Relaxed structures: Pm-3n Nb3Ge(100) on Cmcm InPO4(011)

2 cells of Nb3Ge(100) on 1 of InPO4(011), with [010] along [100]; the film is strained by +3.8% and +1.8% in the plane and −1.8% along its normal. The learned potential PET-MAD placed the film on the substrate, for up to three pairs of terminations. DFT then relaxed up to 6 Å on each side of the interface, with the rest of the substrate held and the rest of the film rigid, and the same atoms of each slab alone.

The interface (10 Ge, 14 In, 30 Nb, 56 O and 14 P atoms), relaxed in r2SCAN+rVV10:
124
Lattice="5.3292 0 0 0 10.4464 0 0 0 44.8" pbc="T T F"
O 5.328 4.18 7.281
O 1.257 1.244 7.441
O 4.07 1.232 7.437
O 0.009 9.505 7.502
P 0.001 0.572 7.988
In 2.669 2.312 8.497
P 0.001 4.443 8.725
In 0.004 7.877 8.665
O 5.325 5.956 9.153
O 1.295 3.84 9.448
O 4.036 3.837 9.45
O 5.327 0.655 9.52
O 2.662 6.526 10.115
O 1.402 8.657 10.06
O 3.932 8.653 10.061
O 2.663 1.143 10.223
P 2.665 7.945 10.641
In 2.667 4.654 11.018
In 0.001 9.955 11.199
P 2.664 1.433 11.698
O 2.662 2.891 12.099
O 2.664 8.177 12.127
O 1.401 0.749 12.32
O 3.929 0.75 12.318
O 1.279 5.571 12.565
O 4.051 5.573 12.564
O 5.327 3.448 12.71
O 0 8.592 12.779
P 0 4.889 13.178
In 0 1.637 13.725
In 2.665 6.86 13.725
P 0 8.831 14.272
O 0 5.129 14.67
O 0 10.268 14.742
O 1.273 8.14 14.862
O 4.056 8.14 14.862
O 1.392 2.559 15.167
O 3.937 2.559 15.167
O 2.665 0.432 15.287
O 2.665 5.571 15.359
P 2.665 1.868 15.757
In 0 3.839 16.304
In 2.665 9.063 16.304
P 2.665 5.811 16.851
O 2.665 2.108 17.249
O 2.665 7.247 17.321
O 1.392 5.119 17.441
O 3.937 5.119 17.441
O 1.273 9.985 17.746
O 4.056 9.985 17.746
O 0 2.55 17.938
O 0 7.858 17.866
P 0 9.294 18.337
In 2.665 0.819 18.884
In 0 6.042 18.884
P 0 2.79 19.43
O 5.317 9.479 19.836
O 5.321 4.228 19.904
O 1.268 2.091 20.034
O 4.063 2.084 20.031
O 1.396 6.896 20.396
O 3.968 6.86 20.436
O 2.616 9.873 20.368
O 2.644 4.747 20.548
P 2.669 6.197 20.998
In 2.665 2.933 21.505
In 0.054 8.213 21.547
P 2.71 10.029 21.865
O 2.713 1.055 22.366
O 3.898 9.304 22.444
O 2.631 6.403 22.495
O 1.432 9.472 22.555
O 1.182 3.5 23.103
O 3.99 3.574 23.112
O 0.11 7.263 23.603
P 5.224 3.098 23.874
O 5.181 1.599 24.212
In 2.335 5.191 24.201
In 1.704 0.395 24.471
P 0.056 8.02 24.899
O 5.07 9.529 24.86
O 0.011 3.848 25.256
O 4.276 7.371 25.848
O 1.339 7.871 25.759
Nb 3.997 0.487 26.095
Nb 4.115 5.194 26.348
Nb 0.168 2.82 27.442
Nb 2.854 7.986 27.544
Ge 1.625 0.191 27.662
Nb 2.905 2.828 27.724
Ge 1.667 5.372 27.709
Nb 0.222 7.925 27.691
Nb 4.26 0.079 28.672
Nb 4.282 5.435 28.856
Nb 1.63 1.469 30.09
Ge 4.321 2.752 30.105
Nb 1.619 4.08 30.123
Nb 1.617 6.73 30.113
Ge 4.235 8.017 30.126
Nb 1.618 9.301 30.101
Nb 4.304 0.167 31.361
Nb 4.289 5.39 31.411
Ge 1.616 0.169 32.624
Nb 0.291 2.78 32.623
Nb 2.94 2.78 32.623
Ge 1.616 5.392 32.624
Nb 0.291 8.003 32.623
Nb 2.94 8.003 32.623
Nb 4.279 0.166 33.904
Nb 4.279 5.389 33.904
Nb 1.615 1.486 35.148
Ge 4.28 2.778 35.06
Nb 1.615 6.709 35.148
Ge 4.28 8.001 35.06
Nb 1.613 4.074 35.151
Nb 1.613 9.297 35.151
Nb 4.284 0.17 36.57
Nb 4.284 5.393 36.57
Ge 1.62 0.175 37.55
Nb 0.233 2.775 37.495
Nb 3 2.784 37.49
Ge 1.62 5.398 37.55
Nb 0.233 7.998 37.495
Nb 3 8.007 37.49

The strained slab of Pm-3n Nb3Ge(100) alone (10 Ge and 30 Nb atoms), relaxed in r2SCAN+rVV10:
40
Lattice="5.3292 0 0 0 10.4464 0 0 0 25.6" pbc="T T F"
Nb 4.189 0.116 7.248
Nb 4.189 5.339 7.248
Ge 1.526 0.116 8.38
Ge 1.526 5.34 8.38
Nb 0.164 2.728 8.498
Nb 2.887 2.728 8.497
Nb 0.164 7.951 8.498
Nb 2.887 7.951 8.497
Nb 4.19 0.116 9.606
Nb 4.19 5.339 9.606
Nb 1.525 1.447 10.907
Nb 1.526 4.007 10.907
Nb 1.525 6.671 10.907
Nb 1.526 9.23 10.907
Ge 4.19 2.727 10.97
Ge 4.19 7.95 10.97
Nb 4.191 0.115 12.212
Nb 4.191 5.338 12.212
Ge 1.527 0.115 13.441
Nb 0.201 2.726 13.441
Nb 2.85 2.727 13.44
Ge 1.527 5.338 13.441
Nb 0.201 7.949 13.441
Nb 2.85 7.95 13.44
Nb 4.189 0.113 14.721
Nb 4.189 5.336 14.721
Ge 4.19 2.725 15.877
Ge 4.19 7.948 15.877
Nb 1.525 1.433 15.966
Nb 1.524 4.02 15.968
Nb 1.525 6.656 15.966
Nb 1.524 9.243 15.968
Nb 4.194 0.116 17.388
Nb 4.194 5.339 17.388
Nb 0.143 2.721 18.312
Nb 2.91 2.73 18.307
Nb 0.143 7.944 18.312
Nb 2.91 7.953 18.307
Ge 1.53 0.121 18.367
Ge 1.53 5.344 18.367

The interface (10 Ge, 14 In, 30 Nb, 56 O and 14 P atoms), relaxed in r2SCAN+rVV10:
124
Lattice="5.3292 0 0 0 10.4464 0 0 0 44.8" pbc="T T F"
O 5.328 4.18 6.985
O 1.257 1.244 7.145
O 4.07 1.232 7.141
O 0.009 9.505 7.206
P 0.001 0.572 7.692
In 2.669 2.312 8.201
P 0.001 4.443 8.429
In 0.004 7.877 8.369
O 5.325 5.956 8.857
O 5.327 0.655 9.224
O 1.295 3.84 9.152
O 4.036 3.837 9.154
O 2.662 6.526 9.819
O 1.402 8.657 9.764
O 3.932 8.653 9.765
O 2.663 1.143 9.927
P 2.665 7.945 10.345
In 2.667 4.654 10.722
In 0.001 9.955 10.902
P 2.664 1.433 11.402
O 2.662 2.891 11.803
O 2.664 8.177 11.831
O 1.401 0.749 12.024
O 3.929 0.75 12.022
O 1.279 5.571 12.269
O 4.051 5.573 12.268
O 5.327 3.448 12.413
O 0 8.592 12.483
P 0 4.889 12.882
In 0 1.637 13.429
In 2.665 6.86 13.429
P 0 8.831 13.976
O 0 5.129 14.374
O 0 10.268 14.446
O 1.273 8.14 14.566
O 4.056 8.14 14.566
O 1.392 2.559 14.871
O 3.937 2.559 14.871
O 2.665 0.432 14.991
O 2.665 5.571 15.063
P 2.665 1.868 15.461
In 0 3.839 16.008
In 2.665 9.063 16.008
P 2.665 5.811 16.555
O 2.665 2.108 16.953
O 2.665 7.247 17.025
O 1.392 5.119 17.145
O 3.937 5.119 17.145
O 1.273 9.985 17.45
O 4.056 9.985 17.45
O 0 2.55 17.642
O 0 7.858 17.57
P 0 9.294 18.041
In 2.665 0.819 18.587
In 0 6.042 18.587
P 0 2.79 19.134
O 0.007 9.569 19.526
O 5.318 4.224 19.612
O 1.278 2.092 19.715
O 4.059 2.082 19.716
O 2.651 4.795 20.142
O 1.379 6.942 20.063
O 3.908 6.94 20.068
O 2.691 9.998 20.251
P 2.642 6.223 20.668
In 2.685 2.979 21.143
In 5.303 8.303 21.132
P 2.651 10.199 21.758
O 2.673 1.195 22.242
O 2.613 6.354 22.177
O 1.353 9.525 22.308
O 3.906 9.474 22.371
O 5.324 1.736 22.505
O 5.243 6.777 22.537
O 1.325 3.832 22.637
O 4.09 3.891 22.627
P 0.029 3.114 23.093
In 5.288 0.058 23.873
In 2.707 5.028 23.882
P 5.284 6.896 24.014
O 0.012 3.153 24.628
O 0.407 8.254 24.55
O 0.892 5.825 24.654
O 3.965 6.546 24.769
Nb 5.313 3.065 26.627
Nb 0.005 5.768 26.629
Nb 0.051 8.395 26.635
Ge 2.68 4.378 26.738
Nb -0.001 0.513 26.75
Ge 2.689 9.669 26.768
Nb 2.666 1.79 27.725
Nb 2.656 7.082 27.74
Nb 1.309 4.448 29.116
Nb 4.017 4.438 29.127
Ge 5.315 7.058 29.128
Ge 0.005 1.837 29.179
Nb 1.331 9.657 29.159
Nb 3.996 9.678 29.175
Nb 2.655 7.045 30.341
Nb 2.67 1.835 30.355
Nb 0.004 0.502 31.637
Nb 0 3.145 31.636
Ge 2.669 4.437 31.636
Nb 0.004 5.726 31.637
Nb 0 8.368 31.636
Ge 2.669 9.66 31.636
Nb 2.671 1.824 32.913
Nb 2.671 7.047 32.913
Ge 0.006 1.823 34.084
Ge 0.006 7.046 34.084
Nb 1.315 4.435 34.179
Nb 4.021 4.435 34.183
Nb 1.315 9.658 34.179
Nb 4.021 9.658 34.183
Nb 2.67 1.823 35.501
Nb 2.67 7.046 35.501
Nb 0 0.56 36.592
Nb 0.002 3.083 36.601
Nb 0 5.783 36.592
Nb 0.002 8.306 36.601
Ge 2.661 4.433 36.678
Ge 2.661 9.656 36.678
Nb 2.655 1.811 37.859
Nb 2.655 7.035 37.859

The strained slab of Pm-3n Nb3Ge(100) alone (10 Ge and 30 Nb atoms), relaxed in r2SCAN+rVV10:
40
Lattice="5.3292 0 0 0 10.4464 0 0 0 25.6" pbc="T T F"
Ge 2.683 4.42 7.199
Ge 2.684 9.643 7.199
Nb 0.019 0.586 7.254
Nb 0.014 3.031 7.255
Nb 0.019 5.809 7.254
Nb 0.016 8.255 7.256
Nb 2.682 1.808 8.179
Nb 2.681 7.031 8.18
Nb 1.348 4.419 9.632
Nb 4.013 4.418 9.634
Nb 1.347 9.642 9.632
Nb 4.014 9.643 9.634
Ge 0.016 1.807 9.709
Ge 0.017 7.03 9.709
Nb 2.68 1.808 10.863
Nb 2.681 7.031 10.863
Nb 0.017 0.485 12.146
Nb 0.013 3.128 12.145
Ge 2.682 4.42 12.145
Nb 0.017 5.708 12.146
Nb 0.013 8.351 12.145
Ge 2.682 9.643 12.145
Nb 2.684 1.807 13.421
Nb 2.684 7.03 13.421
Ge 0.019 1.806 14.592
Ge 0.019 7.029 14.592
Nb 1.328 4.418 14.688
Nb 4.035 4.418 14.691
Nb 1.328 9.641 14.688
Nb 4.035 9.641 14.691
Nb 2.684 1.806 16.009
Nb 2.684 7.029 16.009
Nb 0.014 0.543 17.1
Nb 0.015 3.066 17.11
Nb 0.014 5.766 17.1
Nb 0.015 8.289 17.11
Ge 2.675 4.415 17.186
Ge 2.675 9.639 17.186
Nb 2.668 1.794 18.368
Nb 2.668 7.017 18.368
